Relaxed point defects in GaGeO3 (P-31m)

Each is one defect in a periodic cell, named by the atoms that it adds and removes. Nearby atoms may have rearranged, and its site needn't be the most stable one. Unless it was free, the lattice is the bulk crystal's, which may come from another functional.

Bi in place of one Ge atom (BiGa16Ge15O48, atomic moments summing to 0.8 μB), loosely relaxed in r2SCAN:
80
Lattice="-4.956 -8.5841 0 -9.912 0 0 0 0 -11.69" pbc="T T T"
O -10.683 -7.11 -10.659
O -8.324 -5.697 -10.659
O -10.73 -4.361 -10.66
O -5.772 -4.224 -10.659
O -3.369 -2.888 -10.659
O -5.726 -1.472 -10.659
O -5.978 -6.813 -10.551
O -13.239 -5.764 -10.622
O -8.283 -2.821 -10.62
O -1.022 -1.77 -10.551
O -7.868 0 -10.551
O -3.257 -0.001 -10.622
Ge -7.437 -4.287 -10.004
Ge -2.483 -4.299 -10.004
Ge -4.948 0 -10.004
Bi 0 0 -10.011
Ge -7.426 -4.305 -7.584
Ge -2.471 -4.28 -7.584
Ge -4.969 0 -7.584
Ge 0 0 -7.359
O -9.074 -7.132 -6.944
O -4.097 -7.096 -6.881
O -6.587 -5.758 -6.925
O -11.55 -5.744 -6.945
O -9.11 -4.293 -6.944
O -4.154 -4.291 -6.944
O -6.595 -2.841 -6.944
O -1.632 -2.828 -6.925
O -9.052 -1.489 -6.884
O -4.117 -1.454 -6.945
O -6.646 0 -6.925
O -1.718 0 -6.881
Ga -9.912 -5.722 -5.868
Ga -4.956 -2.861 -5.868
Ga -12.373 -7.143 -5.818
Ga -7.451 -7.144 -5.817
Ga -4.955 -5.703 -5.818
Ga -9.911 -2.881 -5.819
Ga -7.417 -1.441 -5.819
Ga -2.495 -1.44 -5.818
O -8.286 -5.75 -4.75
O -10.7 -4.301 -4.751
O -5.745 -4.283 -4.75
O -5.793 -1.467 -4.751
O -10.749 -7.115 -4.75
O -5.798 -7.125 -4.727
O -3.32 -5.751 -4.737
O -8.277 -2.832 -4.736
O -3.331 -2.832 -4.749
O -0.841 -1.458 -4.729
O -8.229 -0.001 -4.729
O -3.271 0 -4.736
Ge -7.432 -4.294 -4.134
Ge -2.476 -4.289 -4.134
Ge -4.959 0 -4.133
Ge 0.001 0 -4.099
Ge -7.44 -4.281 -1.763
Ge -2.484 -4.304 -1.763
Ge -4.943 -0.001 -1.763
Ge -9.911 -0.001 -1.706
O -9.05 -7.119 -1.166
O -11.551 -5.773 -1.168
O -6.597 -5.742 -1.179
O -9.134 -4.278 -1.166
O -4.178 -4.306 -1.167
O -6.596 -2.813 -1.165
O -1.641 -2.844 -1.179
O -4.093 -1.468 -1.168
O -6.629 -0.001 -1.179
O -4.133 -7.158 -1.01
O -9.087 -1.429 -1.01
O -1.647 0 -1.01
Ga -9.912 -5.723 -0.083
Ga -4.956 -2.862 -0.083
Ga -12.337 -7.15 -0.028
Ga -7.464 -7.111 -0.028
Ga -4.978 -5.675 -0.029
Ga -9.934 -2.909 -0.027
Ga -2.508 -1.475 -0.028
Ga -7.381 -1.435 -0.026

V in place of one Ga atom (Ga15Ge16O48V, charge +2), loosely relaxed in r2SCAN:
80
Lattice="-4.956 -8.5841 0 -9.912 0 0 0 0 -11.69" pbc="T T T"
V -4.956 -5.72 -11.686
O -13.192 -8.565 -10.62
O -10.756 -7.122 -10.59
O -5.741 -7.087 -10.637
O -8.257 -5.757 -10.619
O -3.387 -5.718 -10.635
O -5.75 -4.371 -10.637
O -10.714 -4.297 -10.602
O -3.338 -2.851 -10.621
O -8.272 -2.839 -10.601
O -5.803 -1.463 -10.588
O -0.845 -1.454 -10.601
O -3.27 -0.004 -10.589
Ge -7.471 -4.296 -9.938
Ge -2.464 -4.262 -9.941
Ge -9.896 -0.028 -9.944
Ge -4.957 -0.001 -9.941
Ge -4.957 -0.001 -7.553
Ge -4.957 -8.581 -7.533
Ge -7.43 -4.295 -7.535
Ge -2.482 -4.297 -7.532
O -6.588 -5.76 -6.951
O -9.07 -7.124 -6.943
O -4.11 -7.119 -6.949
O -11.547 -5.757 -6.947
O -9.12 -4.293 -6.946
O -4.172 -4.293 -6.948
O -6.591 -2.833 -6.947
O -1.637 -2.834 -6.946
O -9.068 -1.463 -6.948
O -4.112 -1.463 -6.945
O -6.643 -0.002 -6.943
O -1.688 0 -6.947
Ga -12.385 -7.158 -5.847
Ga -7.441 -7.158 -5.847
Ga -9.913 -5.728 -5.847
Ga -4.957 -5.725 -5.847
Ga -9.913 -2.863 -5.847
Ga -4.957 -2.855 -5.848
Ga -7.431 -1.43 -5.848
Ga -2.483 -1.429 -5.848
O -5.801 -1.462 -4.751
O -3.27 -0.002 -4.752
O -10.757 -7.122 -4.749
O -5.805 -7.118 -4.744
O -8.277 -5.755 -4.748
O -3.325 -5.759 -4.746
O -10.706 -4.294 -4.748
O -5.742 -4.293 -4.746
O -8.278 -2.832 -4.747
O -3.325 -2.83 -4.747
O -0.843 -1.46 -4.749
O -8.226 -0.001 -4.749
Ge -4.956 -8.58 -4.16
Ge -7.431 -4.296 -4.161
Ge -2.484 -4.294 -4.161
Ge -4.957 -0.001 -4.141
Ge -12.358 -4.296 -1.753
Ge -4.957 -0.001 -1.755
Ge -0.019 -0.026 -1.75
Ge -7.449 -4.266 -1.748
O -6.635 -8.563 -1.074
O -9.071 -7.122 -1.106
O -4.179 -7.085 -1.054
O -11.573 -5.758 -1.071
O -6.529 -5.722 -1.055
O -4.166 -4.368 -1.054
O -9.114 -4.299 -1.092
O -6.577 -2.853 -1.07
O -1.644 -2.839 -1.092
O -9.071 -1.452 -1.092
O -4.11 -1.462 -1.105
O -6.645 -0.005 -1.104
Ga -12.353 -7.179 -0.002
Ga -7.476 -7.177 -0.002
Ga -9.913 -5.728 -0.002
Ga -9.913 -2.862 -0.004
Ga -4.956 -2.814 -0.004
Ga -7.433 -1.431 -0.001
Ga -2.481 -1.429 -0.002

V in place of one Ga atom (Ga15Ge16O48V, atomic moments summing to 1.9 μB), loosely relaxed in r2SCAN:
80
Lattice="-4.956 -8.5841 0 -9.912 0 0 0 0 -11.69" pbc="T T T"
O -10.755 -7.126 -10.594
O -5.815 -7.146 -10.577
O -13.211 -5.753 -10.577
O -8.277 -5.75 -10.6
O -10.699 -4.292 -10.594
O -5.761 -4.273 -10.579
O -8.283 -2.828 -10.595
O -3.322 -2.834 -10.6
O -5.799 -1.459 -10.597
O -0.847 -1.468 -10.593
O -8.231 -0.002 -10.6
O -3.274 -0.002 -10.596
Ge -12.381 -4.285 -9.966
Ge -7.446 -4.287 -9.965
Ge -9.913 -0.014 -9.964
Ge -4.958 -0.001 -9.97
Ge -7.436 -4.293 -7.568
Ge -2.478 -4.293 -7.566
Ge -4.957 -0.002 -7.567
Ge -0.001 -0.002 -7.568
O -9.071 -7.127 -6.942
O -4.116 -7.127 -6.942
O -11.548 -5.754 -6.943
O -6.592 -5.753 -6.943
O -9.12 -4.293 -6.941
O -4.163 -4.293 -6.941
O -6.593 -2.835 -6.941
O -1.637 -2.834 -6.941
O -9.069 -1.462 -6.942
O -4.114 -1.462 -6.943
O -6.641 -0.001 -6.942
O -1.685 -0.001 -6.941
Ga -12.391 -7.155 -5.848
Ga -7.435 -7.155 -5.847
Ga -9.913 -5.725 -5.847
Ga -4.957 -5.724 -5.847
Ga -9.913 -2.863 -5.847
Ga -4.957 -2.863 -5.846
Ga -7.434 -1.431 -5.847
Ga -2.48 -1.431 -5.847
O -10.756 -7.125 -4.751
O -5.8 -7.126 -4.751
O -8.277 -5.751 -4.753
O -3.321 -5.751 -4.752
O -10.706 -4.294 -4.753
O -5.752 -4.294 -4.752
O -8.278 -2.833 -4.752
O -3.322 -2.833 -4.751
O -5.799 -1.46 -4.752
O -0.843 -1.46 -4.753
O -8.229 -0.001 -4.753
O -3.273 -0.001 -4.752
Ge -7.436 -4.292 -4.124
Ge -2.478 -4.293 -4.127
Ge -4.957 -0.001 -4.125
Ge -0.001 -0.002 -4.125
Ge -12.379 -4.288 -1.728
Ge -7.446 -4.287 -1.73
Ge -9.914 -0.014 -1.729
Ge -4.958 -0.001 -1.724
O -14.015 -7.146 -1.115
O -9.073 -7.127 -1.098
O -11.549 -5.752 -1.093
O -6.618 -5.756 -1.116
O -9.128 -4.293 -1.1
O -4.153 -4.273 -1.116
O -11.544 -2.828 -1.1
O -6.595 -2.837 -1.094
O -9.068 -1.468 -1.099
O -4.114 -1.459 -1.099
O -6.641 -0.002 -1.097
O -1.683 -0.002 -1.093
Ga -12.392 -7.155 0
Ga -7.437 -7.155 -0.002
Ga -9.913 -5.726 -0.002
V -4.958 -5.724 -0.002
Ga -9.914 -2.863 -0.002
Ga -4.958 -2.862 -0.004
Ga -7.433 -1.431 -0.002
Ga -2.481 -1.431 -0.002

V in place of one Ga atom (Ga15Ge16O48V, charge -2, atomic moments summing to 1.9 μB), relaxed in r2SCAN:
80
Lattice="-4.956 -8.5841 0 -9.912 0 0 0 0 -11.69" pbc="T T T"
O -10.756 -7.128 -10.6
O -8.279 -5.748 -10.596
O -10.68 -4.29 -10.588
O -8.293 -2.816 -10.589
O -3.316 -2.834 -10.598
O -10.767 -1.486 -10.589
O -5.8 -1.462 -10.603
O -8.233 -0.006 -10.6
O -3.272 -0.003 -10.603
O -5.847 -7.164 -10.538
O -13.175 -5.772 -10.539
O -5.759 -4.23 -10.53
Ge -12.371 -4.293 -9.974
Ge -7.443 -4.278 -9.972
Ge -4.956 -0.004 -9.986
Ge -0.013 -0.018 -9.975
Ge -9.915 -8.582 -7.575
Ge -7.441 -4.291 -7.571
Ge -2.477 -4.289 -7.574
Ge -0.001 -0.002 -7.572
O -9.069 -7.122 -6.94
O -4.115 -7.124 -6.938
O -11.547 -5.754 -6.942
O -6.593 -5.751 -6.938
O -9.128 -4.293 -6.936
O -4.164 -4.292 -6.938
O -6.592 -2.83 -6.941
O -1.635 -2.829 -6.938
O -9.069 -1.464 -6.94
O -4.115 -1.462 -6.943
O -6.647 0 -6.94
O -1.691 0 -6.942
Ga -12.392 -7.154 -5.846
Ga -7.435 -7.154 -5.847
Ga -9.913 -5.725 -5.845
Ga -4.957 -5.724 -5.847
Ga -9.913 -2.862 -5.847
Ga -4.957 -2.863 -5.847
Ga -7.436 -1.432 -5.847
Ga -2.48 -1.431 -5.849
O -10.757 -7.125 -4.75
O -5.799 -7.126 -4.755
O -8.28 -5.757 -4.751
O -3.321 -5.752 -4.755
O -10.7 -4.294 -4.755
O -5.749 -4.294 -4.755
O -8.28 -2.83 -4.754
O -3.322 -2.831 -4.751
O -5.801 -1.465 -4.753
O -0.848 -1.467 -4.758
O -8.224 -0.002 -4.752
O -3.268 -0.002 -4.753
Ge -12.387 -4.293 -4.12
Ge -7.437 -4.292 -4.12
Ge -9.914 -0.007 -4.123
Ge -4.955 -0.004 -4.118
Ge -9.915 -8.583 -1.708
Ge -7.455 -4.296 -1.719
Ge -2.47 -4.277 -1.72
Ge -9.904 -0.016 -1.722
O -13.977 -7.167 -1.163
O -6.649 -5.776 -1.156
O -4.153 -4.233 -1.155
O -9.071 -7.125 -1.09
O -11.546 -5.748 -1.097
O -9.147 -4.291 -1.105
O -11.532 -2.813 -1.107
O -6.599 -2.836 -1.095
O -9.062 -1.484 -1.105
O -4.116 -1.46 -1.094
O -6.644 -0.002 -1.091
O -1.683 -0.004 -1.097
Ga -12.414 -7.144 -0.003
Ga -7.415 -7.143 -0.001
Ga -9.913 -5.729 0.001
V -4.953 -5.722 -0.002
Ga -9.914 -2.863 -0.002
Ga -4.959 -2.888 0
Ga -7.433 -1.431 -0.003
Ga -2.483 -1.43 -0.005

V in place of one Ga atom (Ga15Ge16O48V, charge -1, atomic moments summing to 2.7 μB), loosely relaxed in r2SCAN:
80
Lattice="-4.956 -8.5841 0 -9.912 0 0 0 0 -11.69" pbc="T T T"
O -10.755 -7.127 -10.599
O -8.279 -5.744 -10.594
O -10.682 -4.288 -10.588
O -8.293 -2.816 -10.588
O -3.314 -2.833 -10.594
O -10.764 -1.482 -10.588
O -5.8 -1.458 -10.6
O -8.236 -0.006 -10.596
O -3.275 -0.002 -10.599
O -5.848 -7.166 -10.539
O -13.172 -5.769 -10.54
O -5.764 -4.227 -10.531
Ge -12.371 -4.293 -9.975
Ge -7.443 -4.275 -9.972
Ge -4.958 -0.001 -9.988
Ge -0.014 -0.015 -9.976
Ge -12.388 -4.291 -7.567
Ge -7.441 -4.293 -7.568
Ge -9.912 -0.005 -7.569
Ge -4.958 -0.001 -7.57
O -9.072 -7.127 -6.94
O -4.116 -7.128 -6.938
O -11.547 -5.755 -6.942
O -6.594 -5.752 -6.939
O -9.125 -4.294 -6.935
O -4.162 -4.293 -6.938
O -6.594 -2.834 -6.94
O -1.636 -2.83 -6.938
O -9.068 -1.464 -6.94
O -4.116 -1.461 -6.943
O -6.643 -0.001 -6.941
O -1.688 -0.001 -6.943
Ga -12.393 -7.155 -5.846
Ga -7.434 -7.154 -5.847
Ga -9.914 -5.725 -5.845
Ga -4.958 -5.724 -5.848
Ga -9.914 -2.863 -5.847
Ga -4.958 -2.864 -5.848
Ga -7.436 -1.433 -5.847
Ga -2.48 -1.432 -5.849
O -10.757 -7.127 -4.751
O -5.8 -7.127 -4.755
O -8.278 -5.754 -4.752
O -3.321 -5.751 -4.756
O -10.703 -4.294 -4.755
O -5.753 -4.294 -4.756
O -8.28 -2.83 -4.753
O -3.323 -2.832 -4.752
O -5.799 -1.461 -4.753
O -0.847 -1.464 -4.758
O -8.228 -0.002 -4.753
O -3.273 -0.002 -4.753
Ge -12.388 -4.292 -4.127
Ge -7.438 -4.291 -4.124
Ge -4.957 -0.002 -4.124
Ge -0.004 -0.006 -4.127
Ge -7.453 -4.298 -1.718
Ge -2.469 -4.276 -1.718
Ge -9.902 -0.017 -1.721
Ge -4.957 -0.002 -1.705
O -13.977 -7.172 -1.161
O -6.651 -5.774 -1.153
O -4.148 -4.232 -1.153
O -9.073 -7.129 -1.094
O -11.544 -5.746 -1.099
O -9.142 -4.29 -1.105
O -11.532 -2.815 -1.105
O -6.601 -2.839 -1.097
O -9.062 -1.483 -1.105
O -4.116 -1.459 -1.094
O -6.64 -0.002 -1.093
O -1.679 -0.006 -1.098
Ga -12.412 -7.144 -0.004
Ga -7.418 -7.144 -0.001
Ga -9.913 -5.727 -0.001
V -4.954 -5.721 -0.001
Ga -9.913 -2.862 -0.002
Ga -4.959 -2.886 0.001
Ga -7.433 -1.431 -0.002
Ga -2.481 -1.43 -0.003

V in place of one Ga atom (Ga15Ge16O48V, charge +1, atomic moments summing to 0.9 μB), loosely relaxed in r2SCAN:
80
Lattice="-4.956 -8.5841 0 -9.912 0 0 0 0 -11.69" pbc="T T T"
Ga -4.955 -2.836 -11.684
Ga -2.48 -1.429 -11.685
O -13.181 -8.575 -10.604
O -8.223 -8.581 -10.587
O -10.753 -7.119 -10.593
O -5.759 -7.103 -10.592
O -8.262 -5.754 -10.617
O -3.353 -5.738 -10.62
O -10.712 -4.298 -10.598
O -5.759 -4.313 -10.62
O -8.278 -2.831 -10.598
O -3.327 -2.84 -10.602
O -5.798 -1.457 -10.589
O -0.842 -1.455 -10.596
Ge -9.911 -8.58 -9.955
Ge -7.455 -4.29 -9.959
Ge -2.475 -4.282 -9.955
Ge -9.895 -0.022 -9.948
Ge -9.918 -8.583 -7.559
Ge -4.961 -8.583 -7.551
Ge -7.438 -4.294 -7.552
Ge -2.485 -4.296 -7.551
O -9.076 -7.123 -6.939
O -4.118 -7.122 -6.944
O -11.553 -5.755 -6.94
O -6.596 -5.756 -6.943
O -9.125 -4.294 -6.941
O -4.173 -4.293 -6.945
O -6.598 -2.834 -6.942
O -1.643 -2.834 -6.943
O -9.075 -1.462 -6.944
O -4.119 -1.461 -6.944
O -6.648 0 -6.941
O -1.691 0.001 -6.944
Ga -12.394 -7.156 -5.843
Ga -7.444 -7.156 -5.844
Ga -9.919 -5.726 -5.842
Ga -4.962 -5.723 -5.845
Ga -9.92 -2.862 -5.846
Ga -4.963 -2.859 -5.848
Ga -7.439 -1.43 -5.846
Ga -2.487 -1.43 -5.848
O -5.806 -1.46 -4.751
O -3.276 -0.002 -4.751
O -10.762 -7.125 -4.746
O -5.807 -7.122 -4.746
O -8.282 -5.752 -4.746
O -3.329 -5.754 -4.745
O -10.712 -4.292 -4.747
O -5.752 -4.292 -4.747
O -8.284 -2.831 -4.748
O -3.329 -2.832 -4.749
O -0.849 -1.458 -4.75
O -8.234 -0.001 -4.749
Ge -4.962 -8.583 -4.137
Ge -7.439 -4.292 -4.14
Ge -2.487 -4.291 -4.139
Ge -4.961 -0.002 -4.131
Ge -12.378 -4.293 -1.737
Ge -7.447 -4.262 -1.74
Ge -9.921 -0.017 -1.735
Ge -4.954 -0.002 -1.735
O -6.636 -8.569 -1.074
O -9.066 -7.122 -1.104
O -4.139 -7.121 -1.069
O -11.558 -5.752 -1.089
O -6.554 -5.726 -1.103
O -9.118 -4.292 -1.095
O -4.166 -4.325 -1.071
O -6.584 -2.833 -1.087
O -1.644 -2.834 -1.093
O -9.07 -1.458 -1.091
O -4.109 -1.461 -1.097
O -6.64 0 -1.099
Ga -12.367 -7.162 -0.004
Ga -7.454 -7.163 -0.002
Ga -9.912 -5.725 -0.007
V -4.974 -5.73 -0.002
Ga -9.917 -2.863 0.001
Ga -7.431 -1.428 0

Fe in place of one Ge atom (FeGa16Ge15O48, charge -2, atomic moments summing to 3.8 μB), loosely relaxed in r2SCAN:
80
Lattice="-4.956 -8.5841 0 -9.912 0 0 0 0 -11.69" pbc="T T T"
Ga -12.385 -7.168 -11.685
Ga -7.399 -7.144 -11.66
Ga -4.983 -5.749 -11.661
Ga -9.941 -2.85 -11.679
Ga -7.433 -1.4 -11.677
Ga -2.471 -1.444 -11.686
O -13.018 -8.565 -10.621
O -10.718 -7.106 -10.61
O -5.863 -7.013 -10.62
O -13.219 -5.733 -10.616
O -8.307 -5.724 -10.607
O -10.713 -4.328 -10.612
O -5.759 -4.253 -10.608
O -3.358 -2.857 -10.61
O -8.274 -2.842 -10.613
O -0.945 -1.598 -10.619
O -5.766 -1.471 -10.611
O -3.295 -0.004 -10.617
Ge -9.92 -8.582 -9.985
Ge -7.435 -4.292 -9.983
Ge -2.478 -4.285 -9.985
Fe -9.866 -0.091 -10.038
Ge -4.959 -8.574 -7.705
Ge -9.91 -8.583 -7.57
Ge -12.387 -4.291 -7.57
Ge -7.432 -4.29 -7.569
O -11.581 -8.583 -6.917
O -9.069 -7.124 -6.936
O -11.543 -5.749 -6.936
O -6.595 -5.738 -6.92
O -9.115 -4.289 -6.933
O -4.159 -4.289 -6.936
O -11.551 -2.844 -6.918
O -6.591 -2.832 -6.933
O -4.112 -1.458 -6.936
O -14.026 -7.137 -6.847
O -9.08 -1.436 -6.829
O -1.669 -0.002 -6.845
Ga -12.408 -7.16 -5.833
Ga -7.414 -7.168 -5.838
Ga -9.908 -5.72 -5.847
Ga -4.948 -5.744 -5.838
Ga -4.954 -2.86 -5.847
Ga -9.905 -2.836 -5.832
Ga -7.455 -1.421 -5.831
Ga -2.458 -1.416 -5.834
O -13.154 -8.58 -4.671
O -8.243 -8.583 -4.733
O -10.757 -7.116 -4.746
O -5.808 -7.103 -4.683
O -8.275 -5.758 -4.748
O -13.22 -5.733 -4.733
O -10.696 -4.289 -4.744
O -5.739 -4.294 -4.747
O -8.264 -2.848 -4.728
O -3.322 -2.823 -4.746
O -5.8 -1.463 -4.745
O -0.855 -1.481 -4.672
Ge -14.866 -8.583 -4.108
Ge -9.922 -8.581 -4.117
Ge -7.424 -4.303 -4.115
Ge -2.47 -4.279 -4.117
Ge -9.881 -8.579 -1.73
Ge -4.96 -8.578 -1.703
Ge -7.448 -4.27 -1.728
Ge -2.5 -4.32 -1.73
O -11.56 -8.58 -1.143
O -14.016 -7.112 -1.123
O -9.042 -7.116 -1.114
O -11.545 -5.774 -1.125
O -6.611 -5.721 -1.137
O -9.139 -4.273 -1.12
O -4.187 -4.313 -1.116
O -1.66 -2.865 -1.142
O -6.601 -2.806 -1.119
O -9.071 -1.461 -1.101
O -4.098 -1.473 -1.126
O -1.702 -0.004 -1.122
Ga -9.907 -5.722 -0.033
Ga -4.962 -2.866 -0.033

Fe in place of one Ge atom (FeGa16Ge15O48, atomic moments summing to 3.9 μB), loosely relaxed in r2SCAN:
80
Lattice="-4.956 -8.5841 0 -9.912 0 0 0 0 -11.69" pbc="T T T"
Ga -12.384 -7.157 -11.671
Ga -7.437 -7.149 -11.671
Ga -4.964 -5.72 -11.67
Ga -9.921 -2.87 -11.672
Ga -7.428 -1.431 -11.67
Ga -2.483 -1.441 -11.673
O -10.743 -7.12 -10.592
O -5.83 -7.078 -10.564
O -8.29 -5.744 -10.592
O -3.32 -5.749 -10.593
O -10.71 -4.31 -10.594
O -5.753 -4.281 -10.592
O -8.278 -2.837 -10.591
O -3.336 -2.844 -10.593
O -5.785 -1.467 -10.593
O -0.879 -1.516 -10.56
O -8.164 -0.001 -10.556
O -3.278 -0.003 -10.595
Fe -9.911 -0.007 -10.059
Ge -7.436 -4.293 -9.97
Ge -2.48 -4.293 -9.97
Ge -4.957 -0.002 -9.971
Ge -14.863 -8.582 -7.558
Ge -9.908 -8.582 -7.572
Ge -12.388 -4.291 -7.571
Ge -7.432 -4.289 -7.572
O -6.639 -8.581 -6.964
O -14.021 -7.121 -6.964
O -9.064 -1.459 -6.963
O -11.591 -8.581 -6.941
O -9.067 -7.122 -6.943
O -11.542 -5.748 -6.942
O -6.589 -5.747 -6.943
O -9.115 -4.289 -6.941
O -4.159 -4.287 -6.941
O -11.546 -2.833 -6.942
O -6.588 -2.831 -6.942
O -4.11 -1.457 -6.942
Ga -12.379 -7.151 -5.853
Ga -7.434 -7.143 -5.853
Ga -4.957 -5.713 -5.853
Ga -9.913 -2.865 -5.852
Ga -7.423 -1.427 -5.852
Ga -2.477 -1.435 -5.853
Ga -9.908 -5.719 -5.843
Ga -4.952 -2.858 -5.843
O -13.185 -8.581 -4.766
O -8.216 -8.581 -4.761
O -5.793 -7.126 -4.766
O -13.233 -5.756 -4.762
O -8.272 -5.744 -4.751
O -5.751 -4.287 -4.75
O -8.277 -2.823 -4.76
O -10.748 -1.452 -4.767
O -5.791 -1.454 -4.751
O -10.748 -7.124 -4.75
O -10.707 -4.291 -4.75
O -3.317 -2.833 -4.749
Ge -14.865 -8.581 -4.122
Ge -9.902 -8.581 -4.122
Ge -12.391 -4.296 -4.123
Ge -7.435 -4.283 -4.122
Ge -7.438 -4.29 -1.718
Ge -2.482 -4.299 -1.719
Ge -4.952 -0.002 -1.718
Ge -0.001 -0.001 -1.7
O -9.066 -7.127 -1.097
O -4.117 -7.131 -1.07
O -11.551 -5.76 -1.1
O -6.596 -5.749 -1.097
O -9.124 -4.29 -1.099
O -4.168 -4.3 -1.099
O -6.597 -2.83 -1.096
O -1.64 -2.839 -1.098
O -9.074 -1.457 -1.069
O -4.11 -1.464 -1.101
O -6.638 -0.002 -1.097
O -1.683 -0.003 -1.075
Ga -9.913 -5.726 -0.011
Ga -4.958 -2.865 -0.011

Fe in place of one Ge atom (FeGa16Ge15O48, charge +2, atomic moments summing to 1.9 μB), loosely relaxed in r2SCAN:
80
Lattice="-4.956 -8.5841 0 -9.912 0 0 0 0 -11.69" pbc="T T T"
O -10.776 -7.13 -10.599
O -8.259 -5.77 -10.597
O -13.228 -5.747 -10.613
O -10.699 -4.272 -10.601
O -5.74 -4.316 -10.597
O -8.273 -2.838 -10.61
O -3.304 -2.816 -10.6
O -5.818 -1.454 -10.601
O -3.276 -0.001 -10.613
O -13.245 -8.583 -10.378
O -5.759 -7.19 -10.371
O -0.812 -1.406 -10.377
Ge -12.387 -4.288 -9.959
Ge -7.43 -4.297 -9.955
Fe -9.908 -0.008 -10.017
Ge -4.959 0 -9.958
Ge -9.912 -8.583 -7.56
Ge -7.434 -4.291 -7.565
Ge -2.478 -4.291 -7.56
Ge -4.956 -8.582 -7.482
O -11.601 -8.583 -6.955
O -6.655 -8.583 -7.004
O -9.069 -7.123 -6.952
O -4.107 -7.112 -7.004
O -11.547 -5.753 -6.953
O -6.589 -5.755 -6.956
O -9.119 -4.29 -6.952
O -4.164 -4.291 -6.952
O -6.593 -2.831 -6.952
O -1.634 -2.828 -6.955
O -9.063 -1.469 -7.005
O -4.112 -1.459 -6.953
Ga -12.373 -7.15 -5.859
Ga -7.445 -7.138 -5.86
Ga -9.912 -5.721 -5.856
Ga -4.962 -5.705 -5.859
Ga -9.918 -2.876 -5.86
Ga -4.956 -2.86 -5.856
Ga -7.418 -1.432 -5.86
Ga -2.488 -1.443 -5.859
O -8.213 -8.583 -4.764
O -10.752 -7.122 -4.757
O -5.794 -7.132 -4.782
O -3.328 -5.762 -4.764
O -8.279 -5.747 -4.759
O -10.706 -4.294 -4.759
O -5.751 -4.287 -4.758
O -8.283 -2.82 -4.763
O -3.323 -2.833 -4.757
O -5.795 -1.458 -4.759
O -0.836 -1.448 -4.783
O -8.239 0.001 -4.783
Ge -9.908 -8.583 -4.155
Ge -7.436 -4.287 -4.152
Ge -2.48 -4.294 -4.155
Ge -4.956 -8.582 -4.149
Ge -12.366 -4.254 -1.75
Ge -7.41 -4.332 -1.752
Ge -4.999 -0.001 -1.75
Ge -9.911 -0.001 -1.711
O -9.106 -7.133 -1.113
O -6.566 -5.795 -1.066
O -11.533 -5.718 -1.115
O -9.091 -4.321 -1.11
O -4.136 -4.264 -1.114
O -6.578 -2.871 -1.11
O -11.52 -2.789 -1.072
O -4.148 -1.454 -1.114
O -6.691 -0.001 -1.071
O -6.594 -8.583 -0.972
O -4.136 -7.165 -0.972
O -9.09 -1.421 -0.973
Ga -7.502 -7.155 -0.036
Ga -12.355 -7.096 -0.037
Ga -9.911 -5.724 -0.003
Ga -4.92 -5.664 -0.036
Ga -9.878 -2.92 -0.036
Ga -4.954 -2.862 -0.003
Ga -7.399 -1.489 -0.036
Ga -2.543 -1.431 -0.036

Fe in place of one Ge atom (FeGa16Ge15O48, charge -4, atomic moments summing to 3.8 μB), loosely relaxed in r2SCAN:
80
Lattice="-4.956 -8.5841 0 -9.912 0 0 0 0 -11.69" pbc="T T T"
Ga -12.391 -7.197 -11.66
Ga -7.417 -7.14 -11.682
Ga -4.97 -5.727 -11.682
Ga -9.92 -2.861 -11.672
Ga -7.427 -1.419 -11.671
Ga -2.436 -1.45 -11.662
O -10.72 -7.116 -10.61
O -5.88 -6.975 -10.604
O -13.224 -5.75 -10.614
O -8.31 -5.748 -10.614
O -10.696 -4.34 -10.612
O -5.73 -4.258 -10.614
O -8.255 -2.864 -10.619
O -3.341 -2.855 -10.61
O -10.8 -1.604 -10.61
O -5.757 -1.488 -10.613
O -8.078 -0.029 -10.611
O -3.271 -0.004 -10.614
Fe -4.991 -8.532 -10.041
Ge -12.378 -4.297 -9.987
Ge -7.415 -4.319 -9.988
Ge -4.953 -0.011 -9.987
Ge -4.961 -8.577 -7.693
Ge -9.916 -8.575 -7.564
Ge -7.441 -4.283 -7.565
Ge -2.486 -4.285 -7.564
O -11.599 -8.576 -6.92
O -9.065 -7.112 -6.937
O -11.553 -5.755 -6.941
O -6.599 -5.741 -6.915
O -9.138 -4.285 -6.944
O -4.178 -4.291 -6.938
O -6.59 -2.813 -6.944
O -1.644 -2.828 -6.919
O -4.109 -1.457 -6.94
O -9.084 -1.437 -6.857
O -6.627 -8.573 -6.834
O -4.132 -7.132 -6.836
Ga -9.917 -5.719 -5.852
Ga -4.959 -2.856 -5.852
Ga -12.414 -7.154 -5.835
Ga -7.423 -7.159 -5.827
Ga -4.959 -5.736 -5.828
Ga -9.912 -2.837 -5.84
Ga -7.457 -1.42 -5.841
Ga -2.467 -1.412 -5.833
O -8.294 -5.764 -4.751
O -10.69 -4.288 -4.751
O -5.731 -4.285 -4.752
O -5.811 -1.471 -4.751
O -13.15 -8.58 -4.683
O -8.241 -8.581 -4.729
O -10.766 -7.109 -4.745
O -5.82 -7.09 -4.665
O -3.318 -5.739 -4.73
O -8.276 -2.836 -4.745
O -3.33 -2.817 -4.745
O -0.864 -1.487 -4.681
Ge -7.428 -4.303 -4.128
Ge -2.469 -4.276 -4.121
Ge -4.977 -0.001 -4.121
Ge -0.001 0.001 -4.117
Ge -12.398 -4.322 -1.725
Ge -7.45 -4.26 -1.723
Ge -9.905 -0.005 -1.702
Ge -4.922 -0.005 -1.725
O -14.015 -7.117 -1.099
O -9.04 -7.111 -1.124
O -11.551 -5.793 -1.118
O -6.602 -5.727 -1.132
O -9.151 -4.285 -1.118
O -4.185 -4.307 -1.123
O -11.552 -2.861 -1.135
O -6.578 -2.798 -1.118
O -9.054 -1.482 -1.12
O -4.071 -1.474 -1.118
O -6.61 -0.007 -1.135
O -1.691 -0.003 -1.097
Ga -9.914 -5.73 -0.038
Ga -4.945 -2.86 -0.038
